Relaxed structures: P4/nmm SrHBr(001) on Pm-3m SrTiO3(100)

4 cells of SrHBr(001) on 5 of SrTiO3(100), with [010] along [012]; the film is strained by +3.5% and +3.5% in the plane and −4.0% along its normal. The learned potential PET-MAD placed the film on the substrate, for up to three pairs of terminations. DFT then relaxed up to 6 Å on each side of the interface, with the rest of the substrate held and the rest of the film rigid, and the same atoms of each slab alone.

The interface (24 Br, 24 H, 75 O, 49 Sr and 25 Ti atoms), relaxed in r2SCAN+rVV10:
197
Lattice="3.902 7.804 0 -7.804 3.902 0 0 0 51.84" pbc="T T F"
O -1.954 1.948 6.512
O -5.856 5.85 6.512
O -1.954 5.85 6.512
O 1.948 5.85 6.512
O -1.954 9.752 6.512
Sr -7.8 3.904 6.72
Sr -3.898 3.904 6.72
Sr 0.004 3.904 6.72
Sr -3.898 7.806 6.72
Sr 0.004 7.806 6.72
Ti -1.95 1.952 8.412
Ti -5.852 5.854 8.412
Ti -1.95 5.854 8.412
Ti 1.952 5.854 8.412
Ti -1.95 9.756 8.412
O -0.001 1.949 8.458
O -5.854 3.9 8.457
O -1.952 3.9 8.457
O 1.95 3.9 8.457
O -3.903 5.851 8.458
O -0.001 5.851 8.458
O -1.952 7.802 8.457
O 1.95 7.802 8.457
O -3.903 9.753 8.458
O -0.001 9.753 8.458
O -1.952 1.949 10.423
O -5.854 5.851 10.423
O -1.952 5.851 10.423
O 1.95 5.851 10.423
O -1.952 9.753 10.423
Sr -7.802 3.903 10.466
Sr -3.9 3.903 10.466
Sr 0.002 3.903 10.466
Sr -3.9 7.805 10.466
Sr 0.002 7.805 10.466
O -3.902 1.951 12.358
Ti -1.951 1.951 12.358
O 0 1.951 12.358
O -5.853 3.902 12.358
O -1.951 3.902 12.358
O 1.951 3.902 12.358
Ti -5.853 5.853 12.358
O -3.902 5.853 12.358
Ti -1.951 5.853 12.358
O 0 5.853 12.358
Ti 1.951 5.853 12.358
O -1.951 7.804 12.358
O 1.951 7.804 12.358
O -3.902 9.755 12.358
Ti -1.951 9.755 12.358
Sr 0 0 14.309
O -1.951 1.951 14.309
Sr -3.902 3.902 14.309
Sr 0 3.902 14.309
O -5.853 5.853 14.309
O -1.951 5.853 14.309
O 1.951 5.853 14.309
Sr -3.902 7.804 14.309
Sr 0 7.804 14.309
O -1.951 9.755 14.309
O -3.902 1.951 16.26
Ti -1.951 1.951 16.26
O 0 1.951 16.26
O -5.853 3.902 16.26
O -1.951 3.902 16.26
O 1.951 3.902 16.26
Ti -5.853 5.853 16.26
O -3.902 5.853 16.26
Ti -1.951 5.853 16.26
O 0 5.853 16.26
Ti 1.951 5.853 16.26
O -1.951 7.804 16.26
O 1.951 7.804 16.26
O -3.902 9.755 16.26
Ti -1.951 9.755 16.26
Sr 0 0 18.211
O -1.951 1.951 18.211
Sr -3.902 3.902 18.211
Sr 0 3.902 18.211
O -5.853 5.853 18.211
O -1.951 5.853 18.211
O 1.951 5.853 18.211
Sr -3.902 7.804 18.211
Sr 0 7.804 18.211
O -1.951 9.755 18.211
O 0.014 1.97 20.082
Ti 1.916 5.828 20.113
O 0.007 5.856 20.129
O -1.931 7.817 20.079
O 1.96 7.821 20.124
O -3.885 9.771 20.149
Ti -1.969 1.922 20.151
O -3.875 1.968 20.206
O -5.84 3.899 20.2
O -1.942 3.931 20.209
Ti -5.894 5.828 20.155
Ti -1.977 5.84 20.159
O -3.902 5.866 20.198
O -5.833 7.811 20.157
Ti -1.983 9.713 20.154
O 1.946 5.907 22.03
O -1.772 1.929 22.114
O -5.983 5.864 22.136
O -1.909 6.045 22.128
O -1.954 9.605 22.14
Sr -3.944 3.889 22.217
Sr -0.032 3.887 22.178
Sr -3.947 7.755 22.173
Sr -0.018 7.802 22.177
Sr -3.902 11.671 22.162
Ti 1.894 5.805 23.842
O -3.84 1.984 23.901
O -1.931 3.951 23.898
O 1.957 3.967 23.895
O -3.898 9.767 23.912
Ti -2.014 1.858 23.965
O -5.807 3.948 23.993
Ti -5.941 5.807 24.018
Ti -1.995 5.779 23.993
O -3.838 5.891 23.965
O 0.05 5.93 23.956
O 2.021 7.826 23.961
Ti -2.053 9.684 24.01
O 0.053 2.001 24.36
O -1.932 7.91 24.47
Br -5.099 6.762 26.733
Br -1.175 5.024 26.75
Br 1.001 8.942 26.784
Br -2.973 10.707 26.793
Sr -2.057 7.86 27.685
Sr -0.095 2.011 27.808
Sr -4.008 3.964 27.917
Sr 1.846 5.926 27.97
H 0.84 3.987 29.127
H -3.057 5.945 29.135
H -0.099 6.927 29.114
H 2.856 7.85 29.147
H -4.029 8.787 29.112
H -1.054 9.789 29.14
H -2.031 3.029 29.161
H -5.973 4.915 29.165
Sr -1.1 4.97 30.43
Sr -4.99 6.877 30.432
Sr 0.88 8.86 30.423
Sr -3.011 10.762 30.417
Br -0.106 2.018 31.53
Br -4.008 3.969 31.53
Br 1.845 5.92 31.53
Br -2.057 7.871 31.53
Br -1.08 4.944 33.667
Br -4.982 6.895 33.667
Br 0.871 8.846 33.667
Br -3.031 10.797 33.667
Sr -0.106 2.016 34.776
Sr -4.008 3.967 34.776
Sr 1.845 5.918 34.776
Sr -2.057 7.869 34.776
H -2.057 2.991 36.077
H 0.87 3.967 36.077
H -5.959 4.942 36.077
H -3.032 5.918 36.077
H -0.106 6.893 36.077
H 2.821 7.869 36.077
H -4.008 8.845 36.077
H -1.081 9.82 36.077
Sr -1.082 4.943 37.376
Sr -4.984 6.894 37.376
Sr 0.869 8.845 37.376
Sr -3.033 10.796 37.376
Br -0.106 2.018 38.486
Br -4.008 3.969 38.486
Br 1.845 5.92 38.486
Br -2.057 7.871 38.486
Br -1.08 4.944 40.623
Br -4.982 6.895 40.623
Br 0.871 8.846 40.623
Br -3.031 10.797 40.623
Sr -0.111 2.02 41.743
Sr -4.013 3.971 41.743
Sr 1.84 5.922 41.743
Sr -2.062 7.873 41.743
H -2.06 2.993 43.018
H 0.866 3.971 43.019
H -5.962 4.944 43.018
H -3.036 5.922 43.019
H -0.109 6.895 43.018
H 2.817 7.873 43.019
H -4.011 8.846 43.018
H -1.085 9.824 43.019
Sr -1.084 4.945 44.288
Sr -4.986 6.896 44.288
Sr 0.867 8.847 44.288
Sr -3.035 10.798 44.288
Br -0.108 2.021 45.492
Br -4.01 3.972 45.492
Br 1.843 5.923 45.492
Br -2.059 7.874 45.492

The strained slab of P4/nmm SrHBr(001) alone (24 Br, 24 H and 24 Sr atoms), relaxed in r2SCAN+rVV10:
72
Lattice="3.902 7.804 0 -7.804 3.902 0 0 0 32" pbc="T T F"
Br -1.106 4.967 6.586
Br -5.006 6.924 6.586
Br 0.846 8.874 6.586
Br -3.059 10.819 6.586
Sr -0.131 2.045 7.791
Sr -4.027 3.993 7.792
Sr 1.826 5.944 7.791
Sr -2.077 7.896 7.793
H -2.079 3.017 9.055
H 0.846 3.991 9.057
H -5.983 4.97 9.055
H -3.054 5.939 9.057
H -0.128 6.919 9.053
H 2.797 7.894 9.057
H -4.032 8.873 9.058
H -1.103 9.845 9.057
Sr -1.102 4.968 10.331
Sr -5.007 6.918 10.331
Sr 0.847 8.869 10.331
Sr -3.054 10.823 10.332
Br -0.128 2.037 11.452
Br -4.03 3.988 11.452
Br 1.823 5.939 11.452
Br -2.079 7.89 11.452
Br -1.102 4.963 13.589
Br -5.004 6.914 13.589
Br 0.849 8.865 13.589
Br -3.053 10.816 13.589
Sr -0.128 2.035 14.698
Sr -4.03 3.986 14.698
Sr 1.823 5.937 14.698
Sr -2.079 7.888 14.698
H -2.079 3.01 15.999
H 0.849 3.986 15.999
H -5.981 4.961 15.999
H -3.053 5.937 15.999
H -0.128 6.912 15.999
H 2.8 7.888 15.999
H -4.03 8.863 15.999
H -1.102 9.839 15.999
Sr -1.104 4.962 17.299
Sr -5.006 6.913 17.299
Sr 0.847 8.864 17.299
Sr -3.055 10.815 17.299
Br -0.128 2.037 18.409
Br -4.03 3.988 18.409
Br 1.823 5.939 18.409
Br -2.079 7.89 18.409
Br -1.102 4.963 20.545
Br -5.004 6.914 20.545
Br 0.849 8.865 20.545
Br -3.053 10.816 20.545
Sr -0.133 2.038 21.665
Sr -4.035 3.989 21.665
Sr 1.818 5.94 21.665
Sr -2.084 7.891 21.665
H -2.082 3.012 22.941
H 0.844 3.99 22.941
H -5.984 4.963 22.941
H -3.058 5.941 22.941
H -0.131 6.914 22.941
H 2.795 7.892 22.941
H -4.033 8.865 22.941
H -1.107 9.843 22.941
Sr -1.106 4.964 24.21
Sr -5.008 6.915 24.21
Sr 0.845 8.866 24.21
Sr -3.057 10.817 24.21
Br -0.13 2.039 25.414
Br -4.032 3.99 25.414
Br 1.821 5.941 25.414
Br -2.081 7.892 25.414

The interface (24 Br, 24 H, 75 O, 49 Sr and 25 Ti atoms), relaxed in r2SCAN+rVV10:
197
Lattice="3.902 7.804 0 -7.804 3.902 0 0 0 53.76" pbc="T T F"
O -3.856 1.98 7.186
O 0.046 1.979 7.186
O -5.815 3.937 7.18
O -1.913 3.937 7.18
O -3.856 5.881 7.186
O 0.046 5.881 7.186
O -5.815 7.839 7.18
O -1.913 7.839 7.18
O 1.989 7.839 7.18
O -3.856 9.783 7.186
Ti -2.012 1.904 7.274
Ti -5.914 5.806 7.274
Ti -2.012 5.806 7.274
Ti 1.89 5.806 7.274
Ti -2.012 9.708 7.274
Sr -3.937 3.886 9.014
Sr -0.035 3.886 9.014
Sr -3.937 7.787 9.014
Sr -0.035 7.787 9.014
Sr 3.867 7.787 9.014
O -1.932 1.957 9.114
O -5.834 5.859 9.114
O -1.932 5.859 9.114
O 1.97 5.859 9.114
O -1.932 9.761 9.114
Ti -1.994 1.948 11.082
O -3.88 1.952 11.065
O 0.022 1.952 11.065
O -5.825 3.902 11.066
O -1.923 3.902 11.066
Ti -5.896 5.85 11.082
Ti -1.994 5.85 11.082
Ti 1.908 5.85 11.082
O -3.88 5.854 11.065
O 0.022 5.854 11.065
O -5.825 7.804 11.066
O -1.923 7.804 11.066
O 1.979 7.804 11.066
O -3.88 9.756 11.065
Ti -1.994 9.752 11.082
Sr 0 0 13.004
O -1.951 1.951 13.004
Sr -3.902 3.902 13.004
Sr 0 3.902 13.004
O -5.853 5.853 13.004
O -1.951 5.853 13.004
O 1.951 5.853 13.004
Sr -3.902 7.804 13.004
Sr 0 7.804 13.004
O -1.951 9.755 13.004
O -3.902 1.951 14.955
Ti -1.951 1.951 14.955
O 0 1.951 14.955
O -5.853 3.902 14.955
O -1.951 3.902 14.955
O 1.951 3.902 14.955
Ti -5.853 5.853 14.955
O -3.902 5.853 14.955
Ti -1.951 5.853 14.955
O 0 5.853 14.955
Ti 1.951 5.853 14.955
O -1.951 7.804 14.955
O 1.951 7.804 14.955
O -3.902 9.755 14.955
Ti -1.951 9.755 14.955
Sr 0 0 16.906
O -1.951 1.951 16.906
Sr -3.902 3.902 16.906
Sr 0 3.902 16.906
O -5.853 5.853 16.906
O -1.951 5.853 16.906
O 1.951 5.853 16.906
Sr -3.902 7.804 16.906
Sr 0 7.804 16.906
O -1.951 9.755 16.906
O -3.902 1.951 18.857
Ti -1.951 1.951 18.857
O 0 1.951 18.857
O -5.853 3.902 18.857
O -1.951 3.902 18.857
O 1.951 3.902 18.857
Ti -5.853 5.853 18.857
O -3.902 5.853 18.857
Ti -1.951 5.853 18.857
O 0 5.853 18.857
Ti 1.951 5.853 18.857
O -1.951 7.804 18.857
O 1.951 7.804 18.857
O -3.902 9.755 18.857
Ti -1.951 9.755 18.857
O -1.953 1.947 20.797
Sr -7.802 3.902 20.759
Sr -3.902 3.903 20.754
Sr -0.003 3.903 20.759
O -5.851 5.857 20.796
O -1.947 5.851 20.796
O 1.951 5.853 20.819
Sr -3.903 7.803 20.759
Sr 0 7.807 20.759
O -1.954 9.756 20.797
O 0 1.951 22.724
O -1.951 7.804 22.724
O -3.891 1.951 22.756
Ti -1.941 1.956 22.802
O -5.853 3.891 22.755
O -1.951 3.912 22.755
O 1.947 3.903 22.786
Ti -5.865 5.852 22.802
O -3.912 5.853 22.754
Ti -1.955 5.866 22.802
O 0.002 5.857 22.786
Ti 1.95 5.855 22.82
O 1.955 7.802 22.786
Ti -1.949 9.746 22.802
O -3.904 9.751 22.786
Sr -7.791 3.896 24.513
Sr -3.903 3.904 24.466
Sr -0.016 3.912 24.513
Sr -3.912 7.791 24.513
Sr 0.007 7.82 24.513
O -1.902 1.994 24.703
O -5.899 5.809 24.702
O -1.995 5.9 24.702
O -1.908 9.707 24.703
O 1.951 5.852 24.767
Br -0.954 4.762 27.719
Br -4.764 6.862 27.719
Br 0.848 8.756 27.719
Br -2.962 10.855 27.718
Sr 1.944 5.858 28.768
Sr -0.008 1.956 28.909
Sr -1.958 7.809 28.909
Sr -3.91 3.907 28.966
H -1.968 2.901 30.182
H 1.002 3.903 30.154
H -5.851 4.913 30.182
H -2.904 5.848 30.182
H -0.011 6.799 30.154
H 2.885 7.812 30.154
H -3.906 8.818 30.154
H -1.014 9.77 30.182
Sr -0.958 4.871 31.453
Sr -4.874 6.859 31.453
Sr 0.956 8.759 31.453
Sr -2.959 10.747 31.453
Br -0.008 1.956 32.567
Br -3.91 3.907 32.567
Br 1.943 5.858 32.567
Br -1.959 7.809 32.567
Br -0.982 4.882 34.704
Br -4.884 6.833 34.704
Br 0.969 8.784 34.704
Br -2.933 10.735 34.704
Sr -0.008 1.954 35.813
Sr -3.91 3.905 35.813
Sr 1.943 5.856 35.813
Sr -1.959 7.807 35.813
H -1.959 2.929 37.114
H 0.968 3.905 37.114
H -5.861 4.88 37.114
H -2.934 5.856 37.114
H -0.008 6.831 37.114
H 2.919 7.807 37.114
H -3.91 8.782 37.114
H -0.983 9.758 37.114
Sr -0.984 4.881 38.413
Sr -4.886 6.832 38.413
Sr 0.967 8.783 38.413
Sr -2.935 10.734 38.413
Br -0.008 1.956 39.523
Br -3.91 3.907 39.523
Br 1.943 5.858 39.523
Br -1.959 7.809 39.523
Br -0.982 4.882 41.66
Br -4.884 6.833 41.66
Br 0.969 8.784 41.66
Br -2.933 10.735 41.66
Sr -0.013 1.957 42.78
Sr -3.915 3.908 42.78
Sr 1.938 5.859 42.78
Sr -1.964 7.81 42.78
H -1.962 2.931 44.056
H 0.964 3.909 44.056
H -5.864 4.882 44.056
H -2.938 5.86 44.056
H -0.011 6.833 44.056
H 2.914 7.811 44.056
H -3.913 8.784 44.056
H -0.988 9.762 44.056
Sr -0.986 4.883 45.325
Sr -4.888 6.834 45.325
Sr 0.965 8.785 45.325
Sr -2.937 10.736 45.325
Br -0.01 1.958 46.529
Br -3.913 3.909 46.529
Br 1.941 5.861 46.529
Br -1.962 7.811 46.529
